Relaxed crystal structures

VCu (Cmmm), relaxed in r2SCAN:
{"group": "Cmmm", "cell": {"a": 3.144, "b": 3.872, "c": 12.174}, "sites": [["V", "2a", 0, 0, 0], ["V", "4l", 0, 0.5, 0.1755], ["Cu", "2c", 0.5, 0, 0.5], ["Cu", "4k", 0, 0, 0.3443]]}

VCu (P4/mmm), relaxed in r2SCAN:
{"group": "P4/mmm", "cell": {"a": 3.019, "c": 8.342}, "sites": [["V", "1a", 0, 0, 0], ["V", "2h", 0.5, 0.5, 0.1672], ["Cu", "2g", 0, 0, 0.3471], ["Cu", "1d", 0.5, 0.5, 0.5]]}

V3Cu2 (Fmmm), relaxed in r2SCAN:
{"group": "Fmmm", "cell": {"a": 3.114, "b": 3.884, "c": 20.74}, "sites": [["V", "4a", 0, 0, 0], ["V", "8i", 0, 0, 0.3966], ["Cu", "8i", 0, 0, 0.2031]]}

VCu (P4/nmm), relaxed in r2SCAN:
{"group": "P4/nmm", "origin": 2, "cell": {"a": 3.018, "c": 49.737}, "sites": [["Cu", "2c", 0.25, 0.25, 0.0128], ["Cu", "2c", 0.75, 0.75, 0.0389], ["Cu", "2c", 0.25, 0.25, 0.0647], ["Cu", "2c", 0.75, 0.75, 0.0905], ["V", "2c", 0.25, 0.25, 0.1201], ["V", "2c", 0.75, 0.75, 0.1483], ["V", "2c", 0.25, 0.25, 0.1768], ["Cu", "2c", 0.75, 0.75, 0.2059], ["Cu", "2c", 0.25, 0.25, 0.2315], ["V", "2c", 0.75, 0.75, 0.2606], ["V", "2c", 0.25, 0.25, 0.289], ["V", "2c", 0.75, 0.75, 0.3174], ["Cu", "2c", 0.25, 0.25, 0.3465], ["Cu", "2c", 0.75, 0.75, 0.3721], ["V", "2c", 0.25, 0.25, 0.4012], ["V", "2c", 0.75, 0.75, 0.4297], ["V", "2c", 0.25, 0.25, 0.4581], ["Cu", "2c", 0.75, 0.75, 0.4872]]}

VCu (Pbcm), relaxed in r2SCAN:
{"group": "Pbcm", "cell": {"a": 49.535, "b": 4.293, "c": 4.259}, "sites": [["Cu", "4d", 0.0126, 0.0736, 0.25], ["Cu", "4d", 0.0384, 0.5699, 0.25], ["Cu", "4d", 0.0639, 0.0619, 0.25], ["Cu", "4d", 0.0894, 0.5471, 0.25], ["V", "4d", 0.1191, 0.0197, 0.25], ["V", "4d", 0.1473, 0.5014, 0.25], ["V", "4d", 0.1759, -0.0014, 0.25], ["Cu", "4d", 0.2051, 0.4982, 0.25], ["Cu", "4d", 0.2308, -0.0015, 0.25], ["V", "4d", 0.26, 0.4994, 0.25], ["V", "4d", 0.2885, -0.0001, 0.25], ["V", "4d", 0.317, 0.5, 0.25], ["Cu", "4d", 0.3461, 0, 0.25], ["Cu", "4d", 0.3718, 0.5, 0.25], ["V", "4d", 0.401, 0, 0.25], ["V", "4d", 0.4295, 0.5, 0.25], ["V", "4d", 0.458, 0, 0.25], ["Cu", "4d", 0.4872, 0.5, 0.25]]}

VCu (P21/m), relaxed in r2SCAN:
{"group": "P2_1/m", "cell": {"a": 2.597, "b": 4.169, "c": 46.383, "beta": 91.39}, "sites": [["V", "2e", 0.1822, 0.25, 0.0134], ["V", "2e", 0.5133, 0.75, 0.0401], ["V", "2e", 0.8428, 0.25, 0.0666], ["V", "2e", 0.2073, 0.75, 0.0935], ["V", "2e", 0.5417, 0.25, 0.1203], ["V", "2e", 0.87, 0.75, 0.1467], ["V", "2e", 0.2297, 0.25, 0.1734], ["V", "2e", 0.5696, 0.75, 0.2012], ["V", "2e", 0.8899, 0.25, 0.2257], ["V", "2e", 0.1842, 0.75, 0.254], ["Cu", "2e", 0.6163, 0.25, 0.2769], ["Cu", "2e", 0.6785, 0.75, 0.3065], ["Cu", "2e", 0.1615, 0.25, 0.3225], ["Cu", "2e", 0.1903, 0.75, 0.3539], ["Cu", "2e", 0.6899, 0.25, 0.3684], ["Cu", "2e", 0.7079, 0.75, 0.4004], ["Cu", "2e", 0.2123, 0.25, 0.4145], ["Cu", "2e", 0.2273, 0.75, 0.4467], ["Cu", "2e", 0.7329, 0.25, 0.4608], ["Cu", "2e", 0.747, 0.75, 0.493]]}

VCu (P4/mmm), relaxed in r2SCAN:
{"group": "P4/mmm", "cell": {"a": 3.049, "c": 2.885}, "sites": [["V", "1a", 0, 0, 0], ["Cu", "1d", 0.5, 0.5, 0.5]]}

VCu (Cmmm), relaxed in r2SCAN:
{"group": "Cmmm", "cell": {"a": 3.096, "b": 3.894, "c": 20.512}, "sites": [["V", "2a", 0, 0, 0], ["V", "4l", 0, 0.5, 0.1082], ["V", "4k", 0, 0, 0.2117], ["Cu", "4l", 0, 0.5, 0.3127], ["Cu", "4k", 0, 0, 0.4069], ["Cu", "2c", 0.5, 0, 0.5]]}

VCu (Cmme), relaxed in r2SCAN:
{"group": "Cmme", "cell": {"a": 3.204, "b": 3.824, "c": 8.055}, "sites": [["V", "4g", 0, 0.25, 0.128], ["Cu", "4g", 0, 0.25, 0.6188]]}

VCu (P21/m), no spin, relaxed in r2SCAN:
{"group": "P2_1/m", "cell": {"a": 2.519, "b": 4.192, "c": 46.869, "beta": 91.48}, "sites": [["V", "2e", 0.1704, 0.25, 0.0133], ["V", "2e", 0.51, 0.75, 0.04], ["V", "2e", 0.8479, 0.25, 0.0666], ["V", "2e", 0.19, 0.75, 0.0931], ["V", "2e", 0.5291, 0.25, 0.1201], ["V", "2e", 0.8736, 0.75, 0.1466], ["V", "2e", 0.2128, 0.25, 0.1726], ["V", "2e", 0.5591, 0.75, 0.2004], ["V", "2e", 0.8935, 0.25, 0.2251], ["V", "2e", 0.1711, 0.75, 0.2531], ["Cu", "2e", 0.5941, 0.25, 0.2759], ["Cu", "2e", 0.6677, 0.75, 0.305], ["Cu", "2e", 0.1493, 0.25, 0.322], ["Cu", "2e", 0.1827, 0.75, 0.3524], ["Cu", "2e", 0.6823, 0.25, 0.3683], ["Cu", "2e", 0.7027, 0.75, 0.3991], ["Cu", "2e", 0.2078, 0.25, 0.4148], ["Cu", "2e", 0.2245, 0.75, 0.4457], ["Cu", "2e", 0.731, 0.25, 0.4613], ["Cu", "2e", 0.7466, 0.75, 0.4922]]}

VCu (P21/m), relaxed in PBEsol:
{"group": "P2_1/m", "cell": {"a": 2.508, "b": 4.167, "c": 46.495, "beta": 91.36}, "sites": [["V", "2e", 0.1703, 0.25, 0.0132], ["V", "2e", 0.5108, 0.75, 0.0397], ["V", "2e", 0.8497, 0.25, 0.0663], ["V", "2e", 0.1916, 0.75, 0.0926], ["V", "2e", 0.5307, 0.25, 0.1195], ["V", "2e", 0.8758, 0.75, 0.1459], ["V", "2e", 0.2154, 0.25, 0.1717], ["V", "2e", 0.5601, 0.75, 0.1994], ["V", "2e", 0.8956, 0.25, 0.2239], ["V", "2e", 0.1769, 0.75, 0.252], ["Cu", "2e", 0.6024, 0.25, 0.2748], ["Cu", "2e", 0.6715, 0.75, 0.304], ["Cu", "2e", 0.1545, 0.25, 0.3212], ["Cu", "2e", 0.1857, 0.75, 0.3516], ["Cu", "2e", 0.6858, 0.25, 0.3677], ["Cu", "2e", 0.7047, 0.75, 0.3986], ["Cu", "2e", 0.21, 0.25, 0.4144], ["Cu", "2e", 0.2255, 0.75, 0.4454], ["Cu", "2e", 0.7321, 0.25, 0.4611], ["Cu", "2e", 0.7465, 0.75, 0.4921]]}

VCu (Pbcm), relaxed in PBEsol:
{"group": "Pbcm", "cell": {"a": 48.877, "b": 4.252, "c": 4.219}, "sites": [["Cu", "4d", 0.0128, 0.0702, 0.25], ["Cu", "4d", 0.039, 0.5664, 0.25], ["Cu", "4d", 0.0649, 0.0588, 0.25], ["Cu", "4d", 0.0909, 0.545, 0.25], ["V", "4d", 0.1206, 0.0194, 0.25], ["V", "4d", 0.1483, 0.5016, 0.25], ["V", "4d", 0.1764, -0.0014, 0.25], ["Cu", "4d", 0.2057, 0.4983, 0.25], ["Cu", "4d", 0.2316, -0.0014, 0.25], ["V", "4d", 0.2609, 0.4994, 0.25], ["V", "4d", 0.289, -0.0001, 0.25], ["V", "4d", 0.3171, 0.4999, 0.25], ["Cu", "4d", 0.3464, -0.0002, 0.25], ["Cu", "4d", 0.3723, 0.4999, 0.25], ["V", "4d", 0.4016, 0, 0.25], ["V", "4d", 0.4297, 0.5, 0.25], ["V", "4d", 0.4578, 0, 0.25], ["Cu", "4d", 0.487, 0.5, 0.25]]}

VCu (P4/nmm), relaxed in r2SCAN:
{"group": "P4/nmm", "origin": 2, "cell": {"a": 3.004, "c": 11.174}, "sites": [["V", "2c", 0.25, 0.25, 0.0657], ["V", "2c", 0.75, 0.75, 0.1956], ["Cu", "2c", 0.25, 0.25, 0.3266], ["Cu", "2c", 0.75, 0.75, 0.4423]]}

VCu (Cmmm), relaxed in r2SCAN:
{"group": "Cmmm", "cell": {"a": 3.115, "b": 3.864, "c": 24.602}, "sites": [["V", "4k", 0, 0, 0.0854], ["V", "4k", 0, 0, 0.2596], ["V", "4l", 0, 0.5, 0.1725], ["Cu", "2b", 0.5, 0, 0], ["Cu", "2c", 0.5, 0, 0.5], ["Cu", "4k", 0, 0, 0.4225], ["Cu", "4l", 0, 0.5, 0.344]]}
